Relaxed surfaces of Al4Cr10O21 (R3)

Miller indices refer to the conventional cell with roughly a = 13.0 Å, c = 13.4 Å. A slab's termination, or an adsorbate's site, needn't be the most stable one. Unless it was free, the lattice is the bulk crystal's, which may come from another functional.

A (10-11) slab (16 Al, 40 Cr and 84 O atoms, net moment 2 μB), relaxed in r2SCAN with the first 71 atoms held:
140
Lattice="8.7219 0 0 -0.8947 8.6758 0 0 0 31.4242" pbc="T T F"
Al 5.584 0.602 11.395
Al 6.246 6.923 11.5
O 7.414 0.22 11.608
O 6.174 5.1 11.87
Cr 3.017 6.107 11.957
O -0.542 6.977 11.983
O 8.166 2.836 12.09
Cr 4.668 3.779 12.133
O 1.44 4.873 12.293
O 1.071 0.913 12.477
Cr 1.372 2.915 12.571
Cr 3.015 0.592 12.746
O 3.284 2.584 12.814
O 1.983 7.339 13.049
O 5.025 0.596 13.184
Al 7.619 8.445 13.207
O 4.112 5.267 13.347
Al 0.459 6.09 13.307
O 6.101 7.183 13.472
O 5.759 3.361 13.736
Al 6.035 5.336 13.827
Cr 7.634 2.919 13.972
O 7.86 4.962 14.026
O 7.531 0.954 14.259
Cr 4.398 2.106 14.403
O 0.844 2.966 14.446
O -0.097 7.561 14.504
Al 5.117 8.394 14.521
O 2.864 0.843 14.714
O 1.575 5.633 14.893
Cr 1.864 7.597 15.016
Cr 3.496 5.299 15.191
O 3.804 7.29 15.251
O 3.424 3.375 15.513
O 5.478 5.327 15.607
Cr 0.235 4.446 15.665
O 5.442 1.172 15.759
Cr 1.902 2.109 15.831
O 7.447 3.17 15.958
O 6.202 7.95 16.126
Cr 7.366 1.239 16.259
Cr -0.615 7.611 16.423
O 0.545 0.904 16.524
O 8.016 5.717 16.836
Cr 4.87 6.762 16.897
O 1.339 7.625 16.9
O 1.288 3.575 17.052
Cr 6.496 4.463 17.067
O 3.339 5.509 17.177
O 3.006 1.605 17.427
Cr 3.241 3.593 17.496
Cr 4.912 1.254 17.658
O 5.138 3.243 17.751
Cr 1.644 0.406 18.134
O 3.922 8.028 18.052
O 6.862 1.256 18.172
O 5.931 5.918 18.35
Cr 2.385 6.777 18.311
O 7.904 7.818 18.46
O 7.583 4.016 18.684
Al 7.853 5.977 18.808
Cr 0.744 3.592 18.927
O 0.948 5.604 19.002
O 0.608 1.646 19.225
Cr 6.227 2.776 19.36
O 2.698 3.635 19.363
Al 7.825 0.369 19.498
O 1.858 8.25 19.53
O 4.737 1.442 19.666
O 3.545 6.328 19.904
Al 3.794 8.286 20.014
O 6.244 2.087 7.237
Cr 1.434 3.623 7.361
O -0.354 3.99 7.355
O 8.031 0.073 7.546
O 1.348 1.85 7.741
Cr 7.985 2.01 7.662
Cr 0.291 8.517 7.972
O 0.176 6.683 8.297
O 2.196 8.619 8.311
Cr 5.779 7.782 8.439
O 2.231 4.7 8.484
Cr 7.594 5.315 8.502
O 4.331 6.513 8.504
O 3.902 2.694 8.747
Cr 4.144 4.625 8.919
Cr 5.734 2.262 8.995
O 6.05 4.244 9.078
O 5.69 0.338 9.432
Cr 2.615 1.443 9.432
O 7.739 2.199 9.562
Cr 3.268 7.751 9.627
O 6.825 6.854 9.729
O 0.986 0.146 9.867
O -0.234 4.981 10.121
Al 0.049 6.978 10.203
Cr 1.666 4.611 10.329
O 1.849 6.601 10.413
O 1.508 2.663 10.583
Cr 7.087 3.733 10.737
O 3.606 4.63 10.738
O 3.644 0.581 10.889
Al 0.015 1.375 10.885
O 5.618 2.438 11.074
O 4.445 7.317 11.286
Al 5.385 5.963 20.122
O 5.605 7.909 20.221
O 5.314 4.103 20.508
O 7.28 5.978 20.542
Cr 2.139 5.106 20.586
O 7.25 1.833 20.722
Cr 3.807 2.821 20.781
O 0.559 3.894 21.008
O -0.73 8.578 21.077
Cr 0.44 1.878 21.216
O 2.366 1.631 21.395
Cr 1.231 8.289 21.395
O 1.158 6.33 21.676
O 3.203 8.382 21.772
Al 8.179 5.143 21.854
O 3.259 4.355 21.999
Al 6.802 7.485 21.988
O 5.302 6.155 22.072
O 4.865 2.392 22.439
Al 5.312 4.312 22.484
Cr 6.764 1.825 22.563
O 7.097 3.877 22.689
Al 4.231 7.384 22.84
O 5.616 8.545 22.945
Cr 3.24 1.346 23.033
O -0.146 1.71 23.029
O 7.876 6.5 23.051
O 1.11 8.611 23.323
Cr 1.088 6.716 23.554
O 3.048 6.546 23.823
Cr 0.461 3.257 23.917
Cr 2.964 4.525 23.874
O 2.38 2.747 24.008
O 4.647 4.431 24.173
O 1.172 4.997 24.361

A (10-11) slab (16 Al, 40 Cr and 84 O atoms), relaxed in r2SCAN with the first 70 atoms held:
140
Lattice="8.7219 0 0 -0.8947 8.6758 0 0 0 31.3651" pbc="T T F"
Cr 3.015 0.592 11.452
O 3.284 2.584 11.521
O 1.983 7.339 11.755
O 5.025 0.596 11.891
Al 7.619 8.445 11.914
Al 0.459 6.09 12.013
O 4.112 5.267 12.053
O 6.101 7.183 12.178
O 5.759 3.361 12.443
Al 6.035 5.336 12.534
Cr 7.634 2.919 12.678
O 7.86 4.962 12.732
O 7.531 0.954 12.966
Cr 4.398 2.106 13.109
O 0.844 2.966 13.152
O -0.097 7.561 13.211
Al 5.117 8.394 13.228
O 2.864 0.843 13.42
O 1.575 5.633 13.599
Cr 1.864 7.597 13.723
Cr 3.496 5.299 13.898
O 3.804 7.29 13.958
O 3.424 3.375 14.22
O 5.478 5.327 14.313
Cr 0.235 4.446 14.372
O 5.442 1.172 14.466
Cr 1.902 2.109 14.538
O 7.447 3.17 14.665
O 6.202 7.95 14.832
Cr 7.366 1.239 14.966
Cr -0.615 7.611 15.13
O 0.545 0.904 15.231
O 8.016 5.717 15.542
Cr 4.87 6.762 15.604
O 1.339 7.625 15.606
O 1.288 3.575 15.759
Cr 6.496 4.463 15.774
O 3.339 5.509 15.884
O 3.006 1.605 16.134
Cr 3.241 3.593 16.202
Cr 4.912 1.254 16.365
O 5.138 3.243 16.458
Cr 1.644 0.406 16.84
O 3.922 8.028 16.759
O 6.862 1.256 16.879
Cr 2.385 6.777 17.018
O 5.931 5.918 17.056
O 7.904 7.818 17.166
O 7.583 4.016 17.391
Al 7.853 5.977 17.515
Cr 0.744 3.592 17.634
O 0.948 5.604 17.709
O 0.608 1.646 17.932
Cr 6.227 2.776 18.067
O 2.698 3.635 18.07
Al 7.825 0.369 18.205
O 1.858 8.25 18.237
O 4.737 1.442 18.373
O 3.545 6.328 18.61
Al 3.794 8.286 18.721
Al 5.351 5.932 18.826
O 5.624 7.904 18.934
O 5.279 4.108 19.195
Cr 2.122 5.115 19.283
O 7.285 5.985 19.309
O 7.272 1.844 19.416
Cr 3.773 2.787 19.459
O 0.545 3.881 19.619
O -0.718 8.597 19.802
Cr 0.477 1.923 19.897
O 2.129 4.423 7.149
O 4.344 6.292 7.296
Cr 6.146 5.936 7.386
O 3.91 2.372 7.49
Cr 3.875 4.33 7.566
O 5.957 4.154 7.678
Cr 5.802 2.14 7.89
O 5.716 0.3 8.201
O 7.703 2.233 8.293
Cr 2.557 1.398 8.366
Cr 3.509 7.61 8.422
O 6.886 7.035 8.545
O 1.054 0.109 8.585
O -0.236 5.13 8.66
Cr 1.574 4.584 8.896
O 1.865 6.585 8.98
Al 0.026 6.991 9
O 1.471 2.595 9.283
Cr 7.203 3.793 9.343
O 3.569 4.556 9.431
Al -0.03 1.317 9.501
O 3.649 0.479 9.59
O 5.64 2.444 9.774
O 4.441 7.288 10.034
Al 5.607 0.604 10.113
Al 6.264 6.941 10.277
O 7.415 0.219 10.361
O 6.176 5.113 10.545
Cr 2.973 6.059 10.644
O -0.535 6.988 10.744
O 8.163 2.877 10.784
Cr 4.67 3.787 10.836
O 1.414 4.884 10.987
O 1.074 0.924 11.205
Cr 1.347 2.914 11.262
Cr 1.234 8.288 20.075
O 2.385 1.607 20.155
O 1.097 6.344 20.352
Al 6.734 7.437 20.537
O 3.215 8.293 20.473
Al -0.379 5.142 20.637
O 3.218 4.27 20.668
O 5.202 6.196 20.855
O 4.891 2.367 21.037
Al 5.141 4.317 21.113
Cr 6.758 1.906 21.32
O 6.987 3.981 21.319
O 5.786 8.613 21.575
Cr 3.544 1.15 21.804
O -0.029 2.026 21.814
O 7.754 6.607 21.844
Al 4.061 7.388 21.817
O 1.124 8.543 22.056
O 0.677 4.631 22.271
Cr 1.033 6.597 22.402
Cr 2.623 4.273 22.469
O 2.909 6.212 22.548
O 4.565 4.257 22.85
O 2.5 2.376 22.919
O 4.64 0.118 22.988
Cr 1.039 1.098 23.045
Cr 7.884 3.566 22.954
O 6.587 2.18 23.267
Cr 6.507 0.29 23.441
Cr 7.555 6.838 23.779
O 8.406 0.101 23.871
O 5.527 7.05 23.963
O 7.129 4.871 24.099
Cr 5.344 5.273 24.076
O 0.589 6.726 24.177

A (02-21) slab (16 Al, 40 Cr and 84 O atoms, net moment 0.8 μB), relaxed in r2SCAN with the first 56 atoms held:
140
Lattice="11.6848 0 0 -4.5066 10.7807 0 0 0 25.3329" pbc="T T F"
O -0.698 9.005 10.682
O 0.75 2.518 10.831
Cr 6.175 3.669 10.758
Cr 2.774 8.146 10.85
O -3.571 9.293 10.84
O 9.703 2.722 10.92
Cr 9.619 4.696 11.129
O -2.388 6.7 11.056
Al 6.165 9.264 11.231
O 6.573 7.315 11.276
O 10.659 0.344 11.504
O 7.663 4.651 11.535
Cr 1.347 5.761 11.484
O 7.922 0.575 11.622
O 4.853 4.887 11.641
Cr -2.048 10.25 11.609
O 4.443 8.824 11.842
Cr 4.794 6.816 11.9
Cr 5.932 0.504 11.967
O 1.847 9.348 12.058
O 5.842 2.435 12.225
Cr 8.225 7.877 12.231
Al 9.325 1.571 12.334
O 2.965 2.677 12.317
O 2.835 6.742 12.289
O 0.009 6.992 12.289
O 4.118 0.096 12.558
Cr 0.003 8.917 12.594
Al 1.008 2.616 12.691
O 1.395 0.68 12.773
O 1.022 4.463 12.941
O -1.963 8.845 13.016
Al 3.498 9.948 13.007
Cr 4.501 3.638 13.1
O -1.761 4.705 13.063
O 6.885 9.146 13.067
O -0.713 2.157 13.293
Al 11.374 0.207 13.359
O 8.409 2.709 13.489
Cr 7.965 4.68 13.461
O 9.42 0.164 13.743
Cr 3.083 1.276 13.724
O 7.894 6.616 13.688
O 6.665 0.381 13.823
Cr -0.285 5.743 13.789
O 5.108 6.812 13.842
Cr 6.555 2.318 14.088
O 6.132 4.297 14.102
Cr 3.159 6.8 14.212
O 3.555 4.842 14.298
O 3.118 8.769 14.402
O 1.733 2.489 14.537
Al 10.03 3.297 14.456
O 0.292 8.975 14.519
O 4.582 2.256 14.565
Cr 6.575 7.863 14.555
O 4.295 9.524 7.185
O 2.736 7.612 7.637
Al 2.438 9.5 7.684
O 6.839 0.518 7.818
O 4.045 0.756 7.966
O 0.967 5.365 7.951
O 0.758 8.985 8.037
Cr 5.712 10.444 8.013
Al 1.078 7.133 8.28
O -2.079 9.67 8.336
Cr 2.178 0.852 8.409
O 2.035 2.748 8.529
Al -2.299 6.411 8.471
Cr 4.341 8.154 8.548
O 7.928 7.294 8.586
Cr 5.506 1.664 8.673
O -0.752 2.966 8.707
O -0.807 7.106 8.681
O 0.252 0.386 8.838
Cr -3.752 9.212 8.952
Al -0.36 9.98 9.032
O 9.388 1.01 9.109
Cr 9.081 2.913 9.112
Cr 0.752 4.064 9.149
O 8.902 4.886 9.15
O 6.065 5.081 9.371
O 5.93 9.074 9.372
O 3.162 9.383 9.441
O 7.182 2.499 9.552
Cr 7.557 0.553 9.656
O 4.538 3.021 9.77
Cr 4.193 4.965 9.829
O 5.577 0.33 10.035
Al -0.576 1.561 10.041
O 4.095 6.889 10.015
Cr 7.474 6.058 10.136
O 1.272 7.202 10.11
O 2.775 0.695 10.187
O 2.35 4.602 10.296
Cr 2.681 2.62 10.353
O -0.293 5.197 10.508
Al -0.624 7.161 10.524
Cr 1.666 4.395 14.793
O 1.346 6.366 14.775
O -1.3 6.903 14.976
Cr -1.634 8.884 14.98
O 2.766 0.054 15.192
O -0.076 0.318 15.201
O -0.287 4.268 15.19
Al 5.356 5.455 15.238
O 8.707 4.537 15.299
Cr 1.729 9.944 15.359
Cr 8.56 6.501 15.489
Al 9.7 0.191 15.614
O -3.463 8.447 15.556
O 5.569 9.06 15.718
O 9.588 2.108 15.847
O 6.678 6.404 15.928
O 6.708 2.441 16.139
Cr 0.321 7.542 16.079
Cr 1.481 1.379 16.195
O 3.922 6.602 16.163
Cr 3.722 8.583 16.223
O 3.479 10.539 16.211
Al 4.775 2.338 16.324
O 5.289 0.433 16.609
O 4.839 4.184 16.63
Cr 7.257 9.816 16.632
O 1.885 4.455 16.75
O 1.882 8.536 16.714
Cr 8.394 3.314 16.8
Al 3.404 5.088 16.829
O -0.98 8.785 16.799
O 3.228 1.863 17.046
Cr -1.107 10.674 16.982
Cr -0.047 4.455 17.098
Cr 7.062 0.972 17.345
O 0.35 2.482 17.272
O 0.007 6.177 17.349
O 10.383 0.134 17.396
O -2.977 10.665 17.456
Cr 10.304 1.998 17.671
O 9.934 3.971 17.708
O 8.348 1.977 18.203

A (01-12) slab (16 Al, 40 Cr and 84 O atoms, net moment 0.1 μB), relaxed in r2SCAN with the first 54 atoms held:
140
Lattice="8.7219 0 0 0 12.9518 0 0 0 25.5361" pbc="T T F"
Cr 2.347 0 10.728
O 8.435 10.347 10.724
O 4.243 12.52 10.686
Al 6.724 6.476 10.756
O 3.842 9.902 10.917
Cr 5.602 0.934 10.988
Cr 1.225 7.397 10.959
O 8.003 7.815 10.972
O 7.73 4.953 11.136
O 3.235 7.108 11.289
O 2.91 4.253 11.514
Cr 0.969 4.639 11.542
O 7.122 2.025 11.649
Cr 5.332 11.101 11.576
Al 4.222 5.563 11.703
O 2.445 1.643 11.766
Cr 8.571 11.998 11.796
O 6.689 12.477 11.897
O 6.377 9.508 11.963
O 1.804 11.741 12.151
O 5.741 6.66 12.33
O 1.494 8.839 12.336
Cr 3.976 2.764 12.391
Cr 8.304 9.247 12.375
Cr 7.212 3.713 12.601
O 5.308 4.164 12.605
O 1.074 6.275 12.595
Cr 2.878 10.183 12.623
O 5.037 1.168 12.913
O 0.444 3.406 12.966
O 0.053 0.499 13.192
Cr 2.609 7.424 13.204
Al 6.958 0.906 13.295
O 4.384 11.345 13.305
Cr 5.844 8.318 13.423
Cr 1.491 1.834 13.456
O 3.97 8.805 13.541
O 8.372 10.893 13.47
O 3.653 5.825 13.595
O 7.776 8.038 13.808
O 7.477 5.116 13.987
Cr 5.576 5.542 14.012
Cr 1.228 12.038 14.041
O 3.028 2.94 14.095
Al 4.457 0 14.243
O 2.65 0.439 14.346
O 7.01 2.512 14.259
Cr 0.113 6.476 14.272
O 2.322 10.486 14.519
O 6.391 12.67 14.639
O 6.071 9.807 14.823
Cr 8.576 3.673 14.857
O 1.634 7.632 14.877
Al 4.245 10.219 14.924
O 6.452 7.376 6.953
O 1.481 9.798 7.207
O 1.037 7.072 7.436
Cr 7.188 3.36 7.451
O 5.728 4.747 7.575
O 5.231 2.35 7.724
O 0.082 4.419 7.675
Cr 2.309 8.45 7.746
Al 7.976 7.441 7.751
O 4.692 12.274 7.899
O 8.482 1.614 7.993
Al 5.555 6.469 8.137
Cr 2.044 5.52 8.204
O 8.4 11.713 8.18
O 3.583 6.811 8.35
O 3.878 9.332 8.362
Cr 6.57 11.934 8.366
Cr 0.909 0.153 8.515
Cr 4.561 1.025 8.628
O 7.948 9.025 8.568
O 3.154 4.036 8.721
O 2.614 1.164 9.048
Al 5.01 3.885 9.002
O 7.39 6.259 9.035
Cr 0.686 10.204 8.961
Cr 3.972 11.015 9.244
O 6.418 0.603 9.309
O 6.955 3.408 9.276
O 2.1 11.586 9.276
Al 8.306 4.724 9.355
O 1.843 8.596 9.576
O 5.956 10.722 9.671
Cr 7.992 1.866 9.815
O 1.146 5.748 9.888
O 5.644 7.88 9.861
Al 3.863 8.25 9.9
Cr 2.573 2.852 10.085
Al 6.951 9.175 10.055
O 0.665 3.246 10.161
O 5.188 5.343 10.164
O 4.556 2.507 10.344
O 0.395 0.31 10.361
Al 7.397 11.122 15.016
Cr 3.17 4.625 15.085
O 5.674 7.166 15.119
O 1.246 4.997 15.262
O 0.959 2.189 15.52
O 5.113 4.232 15.471
O 4.724 1.363 15.717
Cr 7.175 8.391 15.717
O 0.227 12.234 15.709
Al 2.913 1.804 15.761
O 4.257 11.83 15.776
Al 6.059 2.647 15.924
O 8.566 9.714 15.946
Cr 1.78 9.264 15.958
O 8.25 6.813 16.194
O 3.749 9.066 16.243
O 7.731 3.956 16.556
O 3.383 6.053 16.559
Cr 1.476 6.538 16.601
Al 5.78 12.824 16.578
O 2.932 3.436 16.713
O 7.049 1.232 16.801
Cr 4.807 7.495 16.787
O 6.85 11.369 16.831
O 2.353 0.665 17.05
Cr 0.388 0.827 16.996
Cr 0.977 3.683 17.035
Cr 4.529 4.572 17.277
Cr 0.021 11.219 17.304
Al 3.248 12.151 17.276
O 6.25 8.618 17.368
Cr 7.585 5.62 17.452
O 2.038 10.81 17.477
O 1.605 8.156 17.605
O 5.745 5.951 17.69
O 5.617 3.087 17.756
O 0.741 5.329 17.952
Cr 5.6 10.337 18.02
O 4.803 12.281 18.102
O 0.362 2.382 18.232
Cr 7.203 2.217 18.408
O 0.026 12.631 18.424
Cr 2.62 9.341 18.578
O 4.228 9.401 19.094

A (11-20) slab (16 Al, 40 Cr and 84 O atoms), relaxed in r2SCAN with the first 56 atoms held:
140
Lattice="8.7219 0 0 -1.7895 11.5469 0 0 0 28.0723" pbc="T T F"
O 3.128 3.354 11.549
O 5.632 7.078 11.53
O -0.862 10.984 11.624
O 3.364 0.531 11.7
O -0.556 8.124 11.923
O 5.712 4.483 12.015
Cr 5.286 0.531 12.148
Cr 6.66 2.778 12.191
Al -0.002 6.238 12.219
Cr 1.372 8.536 12.185
O 7.267 0.86 12.404
O 0.972 4.647 12.443
O 3.284 8.497 12.593
O 5.759 9.702 12.627
O 3.647 5.734 12.833
O 1.084 2.037 12.931
Cr 2.025 0.317 13.1
Cr 4.175 3.843 13.121
Al 5.584 6.119 13.128
Cr -1.088 9.584 13.113
O 5.129 2.153 13.313
O 0.844 9.969 13.394
O 7.414 6.024 13.555
O 1.071 7.133 13.616
O 7.721 3.301 13.788
O 3.424 11.038 13.799
Cr 8.286 1.375 14.021
Al 0.921 3.682 14.049
Cr 3.015 7.12 14.034
Cr 4.398 9.365 14.007
O -1.275 11.234 14.248
O 5.025 7.45 14.323
O 2.738 3.579 14.456
O 5.334 4.734 14.516
O 3.078 0.773 14.674
O -1.191 8.491 14.771
Cr 5.031 1.116 14.955
Al 7.141 4.63 14.955
Al -0.208 6.917 14.955
Cr 1.902 10.432 14.955
O 0.353 5.026 15.237
O 2.864 8.756 15.157
O 6.927 1.074 15.387
O 0.651 2.285 15.43
O 5.442 9.756 15.606
O 2.878 6.063 15.675
Cr 2.533 2.183 15.909
Cr 3.912 4.428 15.869
Al 6.011 7.864 15.868
Cr -1.356 10.173 15.889
O 6.995 6.275 16.074
O 4.488 2.538 16.166
O 0.545 10.148 16.316
O 3.006 11.289 16.393
O 0.798 7.297 16.479
O 7.068 3.693 16.562
O 2.156 1.526 7.115
O 4.289 5.279 7.322
Cr 3.831 1.425 7.685
O 5.779 1.876 7.826
Cr 5.23 3.731 7.756
O 4.575 10.276 8.076
O 2.198 6.581 8.191
Al 0.956 1.363 8.395
O -0.303 2.613 8.367
Cr 2.797 4.818 8.48
Cr 4.154 6.882 8.52
O -0.828 11.078 8.618
O 3.728 3.057 8.69
Al 6.161 10.544 8.758
O 5.998 6.828 8.927
O -0.2 7.919 8.991
O 3.825 0.243 9.149
O 6.373 4.001 9.175
Al 6.872 2.005 9.288
Cr 1.5 7.857 9.444
Cr 3.212 10.182 9.351
Cr -0.445 4.277 9.479
O 7.664 0.469 9.743
O 3.579 8.298 9.688
O 1.436 4.385 9.82
O 3.881 5.536 9.901
O 1.751 1.539 10.023
Cr 7.172 7.697 10.221
O 6.224 9.442 10.155
Al 0.374 11.139 10.196
Cr 3.671 1.907 10.349
Cr 5.83 5.512 10.338
O 1.4 9.632 10.43
O 5.587 1.919 10.702
O 7.78 5.784 10.669
O 8.02 2.997 10.838
O 4.051 10.614 10.995
O 1.527 6.879 11.11
Cr 4.671 8.745 11.245
Cr 1.194 2.993 11.26
Cr 2.535 5.247 11.295
Al 6.019 11.069 11.304
Al 1.378 5.424 16.738
Cr 7.999 1.994 16.803
Cr 2.758 7.715 16.795
Cr 4.896 11.209 16.764
O 2.315 3.862 16.979
O 8.616 0.072 17.085
O 4.695 7.685 17.208
O 7.089 8.769 17.285
O 4.986 4.949 17.406
Cr 0.268 8.769 17.642
O 2.435 1.136 17.65
Al 6.897 5.235 17.669
Cr 5.506 3.046 17.837
O 6.471 1.312 17.925
Cr 1.706 11.1 17.873
O 2.2 9.138 18.031
O 0.078 5.207 18.084
O 2.489 6.293 18.165
O 0.39 2.326 18.428
O 4.807 10.16 18.479
Cr 2.431 2.889 18.639
Cr 4.38 6.371 18.586
Al 0.653 0.468 18.672
Cr 5.771 8.543 18.783
O 6.353 6.604 18.855
O 0.005 10.537 18.923
O 6.726 3.964 19.045
O 4.146 2.873 19.052
Al 6.49 0.218 19.338
O 0.194 7.701 19.335
Cr -0.178 3.845 19.493
Cr 1.152 5.941 19.538
O 2.913 11.41 19.496
Cr 3.055 9.459 19.704
O 4.202 7.869 19.797
O 8.118 0.361 19.923
O 1.761 4.189 19.861
Cr 7.457 6.964 20.301
Al 0.033 9.354 20.253
O 7.026 8.852 20.43
O -0.333 5.423 20.692
O 1.626 9.304 20.901
